Relaxed structures: amorphous C88B7Si5 at 3.206 g/cm³

A learned potential made each cell by melting and quenching, and DFT then relaxed it at 0 K.

A cell of the glass, at a fixed density (B8C91Si5), relaxed in r2SCAN+rVV10:
104
Lattice="8.8093 0 0 0 8.8093 0 0 0 8.8093" pbc="T T T"
B 4.293 0.769 0.098
C 8.72 3.767 0.061
C 6.463 8.771 0.242
C 3.347 3.275 0.449
C 5.593 6.141 0.356
C 7.922 7.19 0.432
C 2.074 2.871 0.553
C 5.692 3.451 0.641
C 8.12 2.952 1.036
B 0.132 1.526 1.348
C 6.756 2.981 1.372
C 4.418 3.426 1.417
C 4.547 0.358 1.622
C 6.04 0 1.721
C 1.608 2.198 1.727
Si 1.944 6.067 1.748
C 3.577 8.112 1.78
C 5.322 6.281 1.93
C 2.286 8.65 1.894
C 7.812 7.002 1.985
C 3.835 6.723 2.228
C 6.358 7.411 2.374
C 2.429 1.278 2.547
Si 0.546 3.413 2.494
C 8.296 0.708 2.598
C 4.811 2.616 2.601
C 1.39 7.688 2.601
C 4.014 1.36 2.722
C 6.34 2.4 2.678
C 8.663 8.021 2.749
C 6.728 0.932 2.753
C 5.531 5.037 2.791
C 4.394 4.028 2.885
C 1.007 5.035 2.86
B 8.208 5.663 3.04
C 6.957 4.675 3.349
C 3.526 7.042 3.701
C 0.114 1.222 3.869
C 1.685 1.225 3.905
C 7.017 3.194 3.869
C 2.231 7.599 3.863
C 6.513 7.745 3.887
C 4.511 0.843 4.03
C 8.499 2.712 4.037
C 6.021 0.361 4.081
C 5.917 5.362 4.141
C 8.131 7.795 4.179
B 3.741 4.206 4.517
Si 1.338 5.585 4.602
C 8.49 6.402 4.583
C 2.2 0.037 4.69
C 5.865 6.705 4.724
C 4.394 7.003 4.891
C 8.622 0.209 5.016
C 1.81 2.278 5.02
C 0.646 3.15 5.047
C 3.616 0.378 5.126
C 5.287 4.444 5.12
C 4.212 1.764 5.23
C 6.26 3.229 5.226
B 3.265 5.861 5.156
C 3.192 2.896 5.314
C 6.29 0.689 5.53
C 1.163 8.798 5.762
C 5.589 1.968 5.866
C 4.215 8.115 5.887
C 0.733 4.157 6.009
C 7.978 6.064 5.983
C 7.661 0.617 6.094
C 6.434 6.384 6.118
C 5.676 5.142 6.347
C 1.4 1.358 6.411
C 7.215 3.598 6.414
C 2.241 6.36 6.404
C 8.247 4.682 6.535
B 5.501 8.58 6.636
C 1.244 7.586 6.656
C 2.977 3.044 6.862
B 7.65 2.049 6.965
C 8.703 7.056 6.975
C 1.706 3.946 7.148
C 7.743 8.223 7.138
C 2.613 1.57 7.166
C 6.442 7.462 7.161
C 6.148 4.272 7.331
C 5.924 1.967 7.406
Si 3.436 7.518 7.352
C 0.376 1.831 7.6
C 2.197 5.377 7.591
C 3.907 3.62 7.908
C 5.368 3.233 7.982
C 3.625 5.086 7.964
C 3.038 0.669 8.099
C 5.535 0.679 8.088
C 8.158 4.952 8.239
C 1.071 3.14 8.259
C 4.355 6.171 8.336
C 0.008 6.315 8.394
B 6.59 4.958 8.615
C 7.907 8.639 8.61
C 0.235 0.788 8.725
C 6.463 7.232 8.664
Si 1.644 8.338 8.67
C 1.491 6.216 8.771

A cell of the glass, at a fixed density (B6C87Si5), relaxed in r2SCAN+rVV10:
98
Lattice="8.6515 0 0 0 8.6515 0 0 0 8.6515" pbc="T T T"
C 4.928 3.898 0.214
C 2.363 3.833 0.34
C 7.319 4.701 0.251
Si 3.701 2.494 0.447
C 0.931 3.325 0.424
C 1.853 1.159 0.465
C 6.348 3.504 0.492
C 3.987 7.248 0.486
C 1.63 8.441 0.621
C 2.467 7.246 0.713
C 0.166 8.112 0.701
C 4.607 8.64 0.718
C 7.072 6.191 0.775
C 6.122 8.437 0.755
B 6.86 1.189 0.928
C 0.017 4.429 0.915
C 0.776 5.676 0.981
C 1.058 2.053 1.159
C 4.401 4.766 1.313
C 8.477 6.718 1.32
C 4.595 6.241 1.465
C 8.147 0.493 1.598
C 2.889 4.471 1.559
C 6.504 2.637 1.78
C 6.039 6.414 1.893
C 1.782 5.443 2.011
C 4.509 0.626 2.089
C 6.312 7.833 2.139
C 0.161 1.706 2.233
C 2.373 6.743 2.235
C 4.134 1.964 2.279
C 8.481 4.231 2.395
C 7.817 2.91 2.484
C 3.763 6.435 2.716
C 7.67 8.159 2.708
B 5.109 4.39 2.796
C 8.524 6.918 2.784
C 5.44 2.815 2.899
C 2.752 3.979 2.96
C 5.333 8.512 3.024
C 1.256 4.413 3.125
C 1.384 7.308 3.149
C 6.224 5.589 3.162
B 3.042 2.53 3.254
C 7.762 5.481 3.276
C 3.79 5.026 3.496
C 4.417 7.397 3.626
C 8.628 1.426 3.778
C 7.65 2.607 3.917
C 7.65 0.269 3.965
C 6.126 0.623 4.115
C 6.192 2.183 4.135
C 1.965 7.877 4.224
C 3.402 8.082 4.401
C 2.323 2.137 4.505
C 5.272 6.402 4.518
C 0.852 4.367 4.586
C 8.161 5.055 4.624
C 1.136 1.536 4.678
C 8.123 3.604 4.894
C 4.178 5.37 4.873
B 8.267 8.018 5.049
C 3.982 0.134 5.399
C 5.487 0.124 5.443
C 1.141 8.052 5.401
C 6.048 2.582 5.625
C 7.354 7.118 5.642
C 2.795 2.98 5.699
C 1.889 4.373 5.673
C 5.925 7.261 5.677
Si 4.528 3.693 5.824
C 7.974 5.853 5.81
C 0.977 0.821 5.947
B 2.905 5.678 5.879
C 7.348 3.335 6.2
C 6.083 1.14 6.348
C 1.771 7.213 6.452
Si 7.98 0.675 6.78
C 0.139 5.554 6.892
C 1.162 4.442 6.988
Si 3.293 8.336 6.974
Si 1.984 1.886 7.118
B 7.244 4.723 7.099
C 5.89 5.353 7.194
C 7.926 2.469 7.306
C 3.545 5.498 7.347
C 5.669 6.791 7.278
C 4.725 4.557 7.451
C 0.728 6.784 7.489
C 0.646 3.093 7.625
C 5.682 1.46 7.66
C 4.201 6.898 7.699
C 2.277 4.981 7.994
C 8.223 7.879 7.966
C 4.371 0.983 8.197
C 6.772 2.298 8.278
C 6.746 7.338 8.381
C 1.608 6.195 8.577

A cell of the glass, at a fixed density (B8C90Si5), relaxed in r2SCAN+rVV10:
103
Lattice="8.7825 0 0 0 8.7825 0 0 0 8.7825" pbc="T T T"
C 1.507 6.852 0.2
C 4.431 5.724 0.264
C 7.994 4.485 0.351
C 2.538 4.523 0.484
C 5.414 6.73 0.641
C 0.295 3.404 0.656
C 7.857 8.432 0.768
C 7.141 2.001 1.024
C 6.678 4.511 0.967
C 5.412 0.438 1.072
Si 2.721 1.533 1.197
C 0.543 6.353 1.22
Si 2.909 7.744 1.284
C 4.916 2.964 1.431
C 1.508 4.025 1.434
C 3.529 5.195 1.356
C 4.835 7.901 1.435
B 8.562 2.259 1.478
C 6.873 0.614 1.57
C 6.225 5.862 1.62
C 6.39 3.157 1.716
C 4.55 1.534 1.757
C 8.372 7.365 1.763
C 4.313 4.226 2.227
C 0.866 5.187 2.166
C 2.293 2.965 2.425
C 7.198 6.644 2.453
B 3.006 6.281 2.651
C 5.308 5.257 2.753
C 0.2 1.892 2.934
C 8.543 4.556 2.896
C 4.997 7.721 2.968
C 0.392 8.151 2.994
C 6.965 0.444 3.087
Si 2.213 0.081 3.162
C 4.596 1.334 3.22
C 6.723 3.146 3.271
C 8.25 3.227 3.258
C 3.464 3.562 3.282
C 1.633 1.985 3.398
C 7.58 5.492 3.422
C 1.618 5.925 3.37
C 4.439 6.413 3.394
C 6.504 7.767 3.359
C 8.393 0.634 3.573
C 4.211 0.028 3.697
C 6.314 4.612 3.686
B 6.172 1.681 3.897
C 0.636 7.039 3.937
C 4.208 2.423 3.992
C 8.17 6.335 4.526
C 3.074 4.299 4.603
C 1.742 4.981 4.566
B 0.725 3.697 4.783
C 6.957 7.273 4.774
C 4.467 6.426 4.916
C 1.611 2.368 4.977
C 5.77 4.758 5.037
C 4.344 8.624 5.135
C 8.51 0.729 5.175
C 4.224 5.043 5.264
C 4.112 2.453 5.405
Si 1.782 7.578 5.397
C 5.945 6.337 5.455
C 6.151 1.4 5.579
C 2.869 3.15 5.621
C 1.138 1.106 5.722
C 3.605 7.495 5.651
B 7.764 8.23 5.729
C 8.567 5.643 5.797
C 7.588 1.746 5.91
C 8.609 4.134 5.924
C 1.352 5.79 5.878
C 5.364 0.14 5.97
C 7.502 3.233 6.203
C 6.123 3.801 6.161
C 5.319 2.456 6.285
C 4.118 4.956 6.759
C 2.96 3.967 6.932
C 6.284 6.12 6.96
C 7.835 6.139 7.043
C 1.567 0.849 7.078
C 1.768 4.949 7.059
C 3.834 7.44 7.115
C 8.07 7.686 7.147
C 5.62 4.769 7.202
C 0.54 4.186 7.268
C 5.014 8.268 7.322
C 7.9 2.291 7.374
C 5.436 2.203 7.843
C 3.645 6.097 7.784
C 0.524 2.865 8.008
C 8.366 5.11 7.995
C 5.97 7.202 8.045
B 1.98 2.034 8.132
Si 0.658 8.365 8.161
B 5.684 0.562 8.316
C 6.809 2.046 8.303
C 3.103 3.323 8.329
C 2.235 5.69 8.259
C 7.095 8.171 8.258
B 5.404 4.484 8.646
C 4.61 3.118 8.73

A cell of the glass, at a fixed density (B6C86Si5), relaxed in r2SCAN+rVV10:
97
Lattice="8.6237 0 0 0 8.6237 0 0 0 8.6237" pbc="T T T"
C 3.883 1.644 0.112
C 5.597 4.406 0.121
C 7.862 4.822 0.299
C 3.535 3.051 0.461
C 4.243 4.215 0.65
C 1.601 4.361 0.551
C 7.434 0.005 0.807
Si 1.109 1.722 0.754
C 4.971 1.239 0.893
C 1.109 6.991 0.926
C 8.17 2.442 0.98
C 2.219 3.171 0.992
C 5.982 2.201 1.189
C 0.362 4.683 1.245
C 6.664 5.076 1.191
C 6.218 7.747 1.243
C 7.228 1.37 1.444
C 2.48 7.415 1.393
C 0.037 8.012 1.489
C 5.172 0.015 1.609
C 3.874 5.235 1.696
C 3.572 6.591 1.875
C 0.641 5.95 1.961
C 6.724 6.486 1.952
C 0.871 0.444 2.134
B 8.361 3.531 2.089
C 2.198 8.549 2.145
C 6.939 4.13 2.409
C 8.165 6.907 2.38
C 5.931 3.048 2.503
C 3.15 0.647 2.777
B 2.037 3.009 2.763
C 4.472 0.013 2.856
C 7.36 1.155 2.945
C 3.867 4.505 2.972
C 4.668 3.407 3.122
C 0.217 1.327 3.199
C 2.965 1.893 3.237
C 0.586 2.737 3.153
B 1.287 5.417 3.236
C 4.152 7.194 3.25
C 6.352 2.054 3.504
C 2.486 4.362 3.496
C 6.56 6.278 3.455
C 5.137 1.11 3.744
C 7.173 4.857 3.742
C 4.179 2.271 3.923
C 7.673 7.259 3.853
C 7.285 0.079 4.101
C 1.993 6.401 4.125
C 5.209 6.424 4.099
C 0.042 4.752 4.194
C 3.02 7.242 4.175
C 0.379 3.276 4.517
B 4.893 4.826 4.477
C 8.525 0.934 4.611
C 6.584 2.694 4.935
C 6.343 4.256 4.881
B 5.817 0.433 4.954
C 2.457 4.342 5.09
C 0.886 0.203 5.347
C 8.025 2.35 5.257
C 8.131 6.84 5.264
C 0.243 5.522 5.446
C 1.765 5.725 5.411
C 5.535 7.176 5.393
C 4.149 2.567 5.454
C 1.634 3.159 5.468
C 3.171 7.791 5.519
B 2.681 1.979 5.56
C 3.883 4.175 5.575
C 2.278 0.481 5.764
C 5.535 1.945 5.784
C 6.801 6.589 6.011
C 0.382 7.779 6.024
C 4.532 7.897 6.052
C 6.663 5.033 6.215
C 2.461 6.652 6.383
C 8.193 4.89 6.61
C 4.153 4.851 6.833
Si 0.175 2.94 6.866
C 1.411 7.417 7.099
C 2.017 0.294 7.296
C 3.018 5.623 7.338
C 5.481 5.08 7.359
C 7.187 6.974 7.418
C 4.577 8.408 7.417
Si 5.847 1.485 7.471
Si 7.802 0.2 7.618
C 0.863 1.163 7.718
C 8.204 5.818 7.826
C 3.377 0.523 7.931
C 1.994 5.339 8.214
C 0.968 6.444 8.162
Si 5.55 7.029 8.203
C 6.213 3.027 8.532
C 7.679 3.315 8.49

A cell of the glass, at a fixed density (B8C90Si5), relaxed in r2SCAN+rVV10:
103
Lattice="8.7825 0 0 0 8.7825 0 0 0 8.7825" pbc="T T T"
C 0.127 1.183 0.228
C 5.084 3.708 0.171
C 0.125 5.083 0.157
C 5.007 0.052 0.439
C 4.395 2.408 0.664
C 6.499 0.221 0.817
C 8.603 2.569 0.835
Si 2.32 5.129 0.987
C 5.089 6.308 0.978
C 3.017 2.262 1.09
C 6.603 6.37 1.191
C 1.911 8.574 1.203
C 7.187 2.776 1.267
B 5 4.752 1.294
C 0.452 0.163 1.399
C 2.189 3.327 1.44
C 8.383 7.688 1.35
C 2.885 0.899 1.601
C 0.587 5.292 1.568
C 6.889 7.845 1.66
C 4.333 0.386 1.754
C 6.57 1.492 1.8
C 5.075 1.685 2.005
C 0.819 2.909 1.977
C 8.662 6.452 2.21
C 2.889 6.258 2.29
C 4.344 6.7 2.275
B 2.221 7.637 2.373
C 0.266 4.184 2.534
C 7.176 5.73 2.486
C 7.518 4.165 2.589
C 0.135 0.636 2.77
C 4.627 8.067 2.78
C 7.425 1.114 3.048
C 4.807 4.508 2.973
C 6.146 7.902 3.041
C 0.976 1.819 3.076
Si 2.974 3.991 3.11
B 2.43 1.259 3.189
C 4.821 2.124 3.403
C 4.884 5.915 3.455
C 0.432 6.856 3.475
C 6.295 6.436 3.631
C 2.431 8.499 3.611
C 7.718 2.267 3.846
C 3.358 2.37 3.774
B 0.732 8.333 3.815
C 5.483 3.435 3.867
C 7.024 3.535 3.923
C 1.011 4.481 3.874
B 2.49 5.975 3.916
C 6.555 0.272 3.962
C 3.768 8.063 4.13
C 0.305 2.26 4.357
C 0.97 5.902 4.357
C 5.389 1.134 4.502
C 3.856 6.401 4.505
C 0.537 3.566 4.996
C 6.623 6.518 5.136
C 4.305 0.278 5.155
B 5.159 2.612 5.289
C 3.341 2.656 5.269
C 7.81 4.002 5.252
C 0.273 8.674 5.302
C 8.691 1.311 5.435
Si 7.344 8.135 5.361
C 3.579 1.458 5.876
Si 8.16 5.666 5.867
C 4.019 6.178 5.965
C 2.772 3.797 6.109
C 7.73 1.797 6.298
C 1.389 3.639 6.307
C 5.493 6.399 6.314
C 7.245 3.191 6.407
Si 1.52 8.066 6.452
C 5.683 3 6.646
C 3.284 7.338 6.602
C 4.302 8.44 6.564
C 3.566 4.781 6.909
C 6.703 8.453 7.027
C 6.896 1.049 7.205
C 5.854 5.304 7.171
C 5.449 7.673 7.22
C 3.681 0.916 7.266
C 4.93 4.208 7.409
C 2.224 0.598 7.632
C 1.006 2.962 7.596
C 7.153 5.231 7.602
C 5.913 1.968 7.772
C 7.452 3.78 7.82
B 1.159 5.778 7.895
C 1.245 1.637 8.016
C 2.76 5.576 8.041
C 0.866 7.292 7.987
C 3.248 7.09 8.109
C 4.687 1.329 8.359
B 7.612 0.194 8.461
C 8.766 3.603 8.503
C 4.721 7.403 8.618
C 8.308 7.429 8.62
C 2.109 8.08 8.57
C 7.625 6.052 8.736
C 6.465 3.092 8.765
